Relaxed surfaces of Al4Na11KF24 (R3)

Miller indices refer to the conventional cell with roughly a = 11.0 Å, c = 13.8 Å. A slab's termination, or an adsorbate's site, needn't be the most stable one. Unless it was free, the lattice is the bulk crystal's, which may come from another functional.

A (0001) slab (12 Al, 72 F, 3 K and 33 Na atoms), relaxed in r2SCAN with the first 44 atoms held:
120
Lattice="11.0061 0 0 -5.503 9.5315 0 0 0 29.3642" pbc="T T F"
Na 2.74 1.618 12.392
Na 8.235 1.564 12.392
Na 5.534 6.35 12.392
Na 0 6.354 12.361
F 4.075 0.216 13.444
F 8.782 3.421 13.444
F 3.652 5.894 13.444
F 6.419 1.113 13.511
F 3.258 3.416 13.511
F 6.833 5.002 13.511
F 9.548 0.249 13.588
F 0.944 1.138 13.588
F 6.017 8.145 13.588
F 1.279 5.026 13.655
F -1.79 5.911 13.655
F 0.511 8.127 13.655
Na 5.503 3.177 13.835
Na -0.013 3.154 13.872
Na 2.779 7.943 13.872
Na -2.765 7.966 13.872
Al 0 0 14.646
Al 5.456 0.057 14.617
Al 8.229 4.697 14.617
Al 2.824 4.778 14.617
F 4.928 1.531 15.522
F 7.216 3.503 15.522
F 4.365 4.498 15.522
F -0.482 1.424 15.65
F -1.349 4.261 15.618
F 2.487 6.233 15.618
F 4.511 8.403 15.65
F -1.138 8.569 15.618
F -4.029 9.237 15.65
F 1.884 3.668 15.701
F -3.269 6.066 15.701
F 1.384 9.329 15.701
K 0 6.354 15.866
Na 2.736 1.55 16.15
Na 8.296 1.594 16.15
Na 5.478 6.387 16.15
Na 0.031 3.172 17.003
Na 5.503 3.177 16.973
Na -2.771 7.919 17.003
Na 2.74 7.972 17.003
Na 5.555 0.518 8.47
F 4.203 2.434 8.471
F 6.797 2.423 8.471
Na 3.174 4.461 8.47
Na 7.78 4.552 8.47
F 5.509 4.675 8.471
F -1.311 3.638 8.749
F 3.008 6.578 8.749
F -1.698 8.848 8.749
Na 2.379 1.047 8.891
Na 8.91 1.537 8.891
Na 5.22 6.947 8.891
F 0.362 1.788 9.08
F 1.132 4.298 9.119
F -2.347 6.402 9.119
F -4.136 8.324 9.08
F 1.214 8.363 9.119
F 3.774 8.951 9.08
Na 0 6.354 9.319
Al 5.503 3.177 9.575
Al -0.05 3.273 10.008
Al -2.644 7.938 10.008
Al 2.693 7.852 10.008
F 5.49 1.669 10.526
F 4.204 3.943 10.526
F 6.816 3.92 10.526
F -1.311 2.287 10.892
F 4.178 7.253 10.892
F -2.867 9.523 10.892
F -0.539 4.735 10.963
F 1.672 6.697 10.963
F -1.133 7.631 10.963
K 0 0 11.211
F 1.209 2.874 11.254
F -3.619 7.047 11.254
F 2.409 9.142 11.254
Na 2.51 4.746 11.638
Na -2.648 4.985 11.638
Na 0.138 9.332 11.638
F 8.812 0.277 18.101
F 1.337 1.761 18.101
F 6.36 7.493 18.101
F 3.3 0.149 18.203
F 9.227 2.783 18.203
F 3.982 6.6 18.203
Na 0 0 18.336
F 6.824 1.862 18.297
F 3.704 2.691 18.297
F 0.485 4.929 18.283
F 5.981 4.979 18.297
F -1.477 6.647 18.283
F 0.992 7.487 18.283
Na 5.554 0.03 18.983
Na 2.751 4.707 18.983
Na 8.203 4.795 18.983
Al 2.721 1.51 19.282
Al 8.338 1.601 19.282
Al 5.45 6.42 19.282
Al 0 6.354 19.354
Na -0.068 3.331 20.032
Na 2.652 7.808 20.032
Na -2.585 7.925 20.032
F 1.689 0.271 20.156
F 9.927 1.327 20.156
F 4.893 7.933 20.156
F 7.491 0.383 20.271
F 2.089 2.853 20.271
F -1.027 5.258 20.315
F 1.463 6.013 20.315
F 6.929 6.296 20.271
F -0.436 7.792 20.315
F 4.089 1.156 20.353
F 7.96 2.963 20.353
F 4.46 5.412 20.353
K 5.503 3.177 20.752
Na 0 0 21.429

A (0001) slab (12 Al, 72 F, 3 K and 33 Na atoms), relaxed in r2SCAN with the first 40 atoms held:
120
Lattice="11.0061 0 0 -5.503 9.5315 0 0 0 28.5725" pbc="T T F"
Na 2.74 1.618 12.422
Na 8.235 1.564 12.422
Na 5.534 6.35 12.422
Na 0 6.354 12.392
F 4.075 0.216 13.475
F 6.419 1.113 13.542
F 3.258 3.416 13.542
F 8.782 3.421 13.475
F 6.833 5.002 13.542
F 3.652 5.894 13.475
F 9.548 0.249 13.618
F 0.944 1.138 13.618
F 6.017 8.145 13.618
F 1.279 5.026 13.685
F -1.79 5.911 13.685
F 0.511 8.127 13.685
Na -0.013 3.154 13.902
Na 5.503 3.177 13.866
Na 2.779 7.943 13.902
Na -2.765 7.966 13.902
Al 5.456 0.057 14.648
Al 8.229 4.697 14.648
Al 2.824 4.778 14.648
Al 0 0 14.677
F 4.928 1.531 15.552
F 7.216 3.503 15.552
F -1.349 4.261 15.648
F 4.365 4.498 15.552
F 2.487 6.233 15.648
F -1.138 8.569 15.648
F -0.482 1.424 15.68
F 1.884 3.668 15.731
F -3.269 6.066 15.731
F 4.511 8.403 15.68
F -4.029 9.237 15.68
F 1.384 9.329 15.731
K 0 6.354 15.897
Na 2.736 1.55 16.181
Na 8.296 1.594 16.181
Na 5.478 6.387 16.181
Na 0 0 7.901
Na 5.466 0.361 8.337
F 6.62 2.215 8.289
F 4.111 2.691 8.289
Na 3.082 4.618 8.337
F 5.778 4.626 8.289
Na 7.961 4.553 8.337
F -1.357 3.317 8.683
F 3.309 6.698 8.683
F -1.952 9.048 8.683
F 0.997 4.333 8.799
F -2.249 6.502 8.799
F 1.252 8.228 8.799
F 0.604 1.746 8.945
F -4.293 8.136 8.945
F 3.689 9.182 8.945
Na 0 6.354 9.294
Al 5.503 3.177 9.37
Na 2.733 1.479 9.477
Na 8.359 1.627 9.477
Na 5.417 6.425 9.477
Al 0.027 3.23 9.853
Al -2.719 7.893 9.853
Al 2.692 7.939 9.853
F 5.108 1.696 10.341
F 6.983 3.576 10.341
F 4.418 4.26 10.341
F -0.518 4.687 10.791
F 1.703 6.739 10.791
F -1.185 7.636 10.791
F -1.062 2.225 10.913
F 1.498 2.955 10.919
F -3.693 6.756 10.919
F 4.107 7.499 10.913
F -3.045 9.339 10.913
F 2.195 9.351 10.919
K 0 0 11.458
Na 2.619 4.818 11.756
Na -2.64 4.854 11.756
Na 0.021 9.391 11.756
Na 0.023 3.127 17.197
Na 5.503 3.177 17.234
Na -2.807 7.948 17.197
Na 2.783 7.988 17.197
F 3.437 0.257 18.092
F 8.952 0.316 18.11
F 1.301 1.621 18.11
F 6.835 1.669 18.091
F 3.531 2.778 18.091
F 9.065 2.848 18.092
F 6.143 5.085 18.091
F 4.007 6.426 18.092
F 6.257 7.594 18.11
F 0.558 4.981 18.228
F -1.469 6.558 18.228
F 0.91 7.524 18.228
Na 5.544 0.016 19.001
Na 2.745 4.722 19.001
Na 8.22 4.793 19.001
Na 0 0 19.065
Al 2.767 1.544 19.221
Al 8.285 1.624 19.221
Al 5.457 6.363 19.221
Al 0 6.354 19.313
F 1.926 0.286 20.182
F 7.441 0.39 20.211
F 4.25 1.401 20.194
F 9.796 1.525 20.182
F 2.12 2.892 20.211
F 7.668 2.98 20.194
F 4.592 5.151 20.194
F 6.948 6.249 20.211
F 4.787 7.721 20.182
F -0.963 5.207 20.298
F 1.475 6.094 20.298
F -0.512 7.761 20.298
Na 0.011 3.283 20.533
Na -2.665 7.881 20.533
Na 2.655 7.899 20.533
K 5.503 3.177 21.368

A (02-21) slab (12 Al, 72 F, 3 K and 33 Na atoms), relaxed in r2SCAN with the first 44 atoms held:
120
Lattice="11.0061 0 0 -5.503 9.7551 0 0 0 29.1099" pbc="T T F"
Na 2.732 1.714 12.337
Na 8.243 1.732 12.286
Na 0 6.571 12.304
Na 5.534 6.598 12.318
F 0.916 2.626 13.128
F 6.447 2.707 13.129
F 3.652 7.445 13.091
F -1.79 7.649 13.144
K 5.503 0.13 13.445
F -0.575 4.663 13.387
Na -0.025 0.409 13.507
F 5.021 4.749 13.53
Na 2.793 5.278 13.533
F 2.487 9.61 13.479
Na -2.767 5.264 13.574
F -3.269 9.635 13.664
F 9.578 2.27 13.954
F 4.045 2.417 13.97
F 6.833 7.218 13.957
F 1.279 7.361 13.981
Al -0.047 3.328 14.487
Al 5.503 3.336 14.55
Al 2.824 8.191 14.529
Al -2.777 8.164 14.606
F 1.384 4.268 15.084
F 4.365 8.955 15.088
F 6.977 4.189 15.156
F -1.349 8.968 15.343
F -2.224 6.639 15.43
F 6.017 1.884 15.516
F 3.258 6.701 15.456
F 0.511 1.941 15.555
Na 2.779 2.087 15.799
Na 8.241 2.094 15.777
F -1.138 3.941 15.777
Na 5.503 6.93 15.788
Na -0.013 6.956 15.822
F 4.511 3.918 15.944
F 1.884 8.854 15.931
F -3.79 8.631 16.029
Na 0 0.141 16.81
Na 5.534 0.168 16.824
Na -2.771 5.04 16.842
Na 2.74 5.057 16.792
Na 2.11 8.543 8.428
Na -2.428 8.64 8.501
F 4.215 0.83 8.595
F -1.738 4.52 8.64
K 5.396 6.503 8.597
F -0.113 8.319 8.61
F -4.533 9.205 8.639
Na 8.323 2.395 8.827
F 3.667 4.321 8.785
F 6.813 0.746 8.904
Na 0.012 5.988 8.96
F -0.653 1.503 9.082
Na 2.664 2.281 9.123
F 2.294 6.482 9.143
F -3.115 6.63 9.259
F 6.82 4.25 9.368
F 4.056 8.811 9.381
F 1.242 4.167 9.582
Al 5.365 0.082 9.772
Al 10.958 0.077 9.976
Al -2.727 5.028 10.038
Al 2.74 5.007 10.134
F 1.349 1.101 10.6
F -1.565 9.108 10.582
F 4.233 5.834 10.749
F -1.292 5.828 10.768
F 5.308 1.441 10.926
F 8.679 3.447 10.888
F 0.969 8.876 10.859
Na -0.083 2.984 10.961
F 5.945 8.421 11.047
Na 5.474 3.645 11.14
Na 2.953 7.977 11.142
F 3.154 3.555 11.151
Na -2.993 7.761 11.312
F 9.979 0.657 11.426
F 7.308 5.54 11.521
F 1.85 5.751 11.523
F 3.76 1.112 17.645
F 6.38 5.844 17.647
F 9.19 1.527 17.706
F 0.972 6.021 17.686
Na 5.307 3.612 17.907
F 4.921 7.942 17.904
F 2.489 3.176 18.028
K -0.008 3.386 17.971
F -0.522 8.037 18.032
Na 2.759 8.562 18.026
Na -2.655 8.755 17.973
F 6.931 0.593 18.449
F 1.347 0.878 18.463
F 4.099 5.569 18.609
F -1.393 5.651 18.572
F 7.356 3.096 18.686
Al 5.514 6.618 19.012
Al 2.859 1.764 19.108
Al 0.032 6.658 19.082
Al 8.213 1.595 19.273
F -4.052 7.669 19.378
F 1.446 7.646 19.609
F 4.339 2.609 19.697
F 9.097 0.137 19.763
F 3.322 0.267 19.966
Na 5.681 9.419 19.99
F 9.43 2.672 20.089
F 0.656 5.281 20.133
Na 0.043 9.541 20.074
F 6.205 5.374 20.17
Na -2.741 6.152 20.222
Na 2.781 6.047 20.283
F 4.616 7.328 20.381
F 1.844 2.373 20.453
F -0.911 7.304 20.462
Na 6.093 3.309 20.668
F 7.171 1.506 20.765
Na 0.137 3.422 21.078

A (10-14) slab (16 Al, 96 F, 4 K and 44 Na atoms), relaxed in r2SCAN with the first 63 atoms held:
160
Lattice="11.0061 0 0 0 13.5195 0 0 0 29.4506" pbc="T T F"
F 7.293 3.388 12.078
F 0.575 8.142 12.34
F 5.985 8.287 12.424
Al 2.679 4.781 12.597
Al 8.28 4.858 12.569
Na 2.771 11.603 12.66
Na 8.266 11.553 12.678
F 4.992 1.305 12.834
F 10.493 1.265 12.778
Na 2.767 8.339 12.937
Na 8.268 1.53 12.983
Na 2.724 1.552 12.975
F 9.293 6.289 13.012
Na 8.213 8.297 12.952
F 3.619 6.195 13.237
F 6.931 13.229 13.189
F 1.458 13.248 13.336
F 1.138 5.353 13.352
F 6.852 5.609 13.361
F 4.588 12.409 13.558
F 10.062 12.412 13.639
F 3.016 3.755 14.034
F 8.772 3.941 14.055
Al 0 0.323 14.245
Al 5.55 0.26 14.238
K 5.503 3.726 14.309
Na 0 7.09 14.265
Na 5.472 7.105 14.292
F 2.224 10.216 14.283
F 7.749 10.244 14.344
Na 0.025 3.792 14.587
Na 0.013 10.614 14.593
Na 5.503 10.579 14.567
F 6.642 1.559 14.83
F 0.992 1.727 14.804
F 4.173 8.753 14.885
F 9.727 8.78 15.028
F 9.532 0.943 15.088
F 7.354 7.891 15.126
F 4.119 0.873 15.168
F 1.79 7.948 15.33
F 6.078 12.702 15.591
F 0.482 12.846 15.675
Al 8.182 9.341 15.848
Al 2.777 9.417 15.821
Na 2.763 2.593 15.929
Na 8.274 2.643 15.911
F 4.989 5.825 16.029
F 10.495 5.865 16.086
Na 2.765 6.09 16.235
Na 8.227 6.112 16.227
Na 2.71 12.857 16.203
Na 8.27 12.898 16.188
F 3.79 10.849 16.264
F 1.428 4.27 16.44
F 9.122 10.754 16.488
F 6.961 4.288 16.587
F 6.641 9.913 16.603
F 1.349 10.168 16.612
F 10.091 3.449 16.809
F 4.559 3.452 16.89
F 8.519 8.315 17.285
F 3.269 8.5 17.306
F 2.27 1.559 7.983
Na 0.074 1.476 8.131
Na 5.398 11.724 8.138
F 7.81 1.603 8.206
F 4.282 13.499 8.249
Na 5.578 1.9 8.386
F 7.349 12.453 8.51
F 1.894 12.544 8.725
F 9.707 13.441 8.715
F 10.996 3.465 9.102
Al 2.855 0.412 9.262
Al 8.129 0.313 9.424
F 6.041 3.914 9.391
F 4.846 10.067 9.413
Na 2.836 7.185 9.637
Na 8.288 7.182 9.551
F 10.432 10.24 9.64
Na 2.156 3.271 9.656
Na 8.241 3.476 9.718
Na 8.278 10.687 9.745
Na 2.62 10.71 9.845
F 3.837 1.794 9.932
F 1.496 8.745 9.957
F 7.034 8.814 10.009
F 6.514 0.754 10.151
F 1.466 1.061 10.276
F 4.793 7.628 10.304
F 10.175 7.737 10.303
F 8.92 1.535 10.52
F 3.414 12.826 10.669
F 8.379 12.617 10.776
Al 0.031 9.207 10.95
Al 5.495 9.201 10.916
K 10.944 12.674 10.875
Na 5.616 5.63 11.011
F 2.247 5.658 11.032
F 7.822 5.66 10.976
Na 10.87 2.486 11.065
Na 5.506 2.555 11.095
Na 0.006 5.998 11.445
Na 5.538 12.79 11.419
F 6.35 10.692 11.483
F 1.074 10.543 11.624
F 9.691 4.196 11.685
F 3.947 9.735 11.704
F 4.193 4.181 11.836
F 1.77 3.358 11.911
F 9.58 9.742 11.928
Na 10.985 1.438 17.232
Al 0.04 4.858 17.499
Al 5.5 4.923 17.508
K 0.002 8.286 17.54
Na 10.939 11.634 17.479
Na 5.503 11.72 17.529
F 2.122 1.401 17.688
F 7.771 1.427 17.674
Na 5.533 8.363 17.786
F 6.531 6.312 18.022
F 1.16 6.129 18.083
F 4.081 13.397 18.13
F 9.754 13.419 18.196
Na 5.477 1.735 18.289
F 3.981 5.522 18.301
F 9.562 5.392 18.389
F 7.397 12.531 18.508
Na 2.843 3.633 18.641
F 1.682 12.537 18.573
Na 8.144 3.606 18.655
F 0.594 3.793 18.846
F 5.986 3.936 18.905
Al 2.698 0.426 19.168
Al 8.276 0.452 19.16
Na 2.825 7.315 19.223
F 4.81 10.436 19.173
F 10.322 10.499 19.233
Na 8.244 7.271 19.254
F 3.635 1.866 19.671
F 9.215 1.938 19.676
F 6.919 8.973 19.78
F 1.406 8.902 19.92
F 6.819 1.046 19.98
F 1.228 0.997 20.082
F 4.732 7.972 20.087
F 10.158 7.985 20.093
Na 2.716 10.817 20.115
Na 8.196 10.869 20.116
Na 0.023 12.658 20.329
Al 5.399 9.535 20.544
F 3.217 12.958 20.546
Na 0.001 2.649 20.556
Al 10.874 9.517 20.586
F 8.858 13.03 20.56
F 0.817 10.831 21.295
F 6.377 10.744 21.364
F 4.086 9.846 21.619
K 5.502 13.104 21.552
F 9.57 9.822 21.658
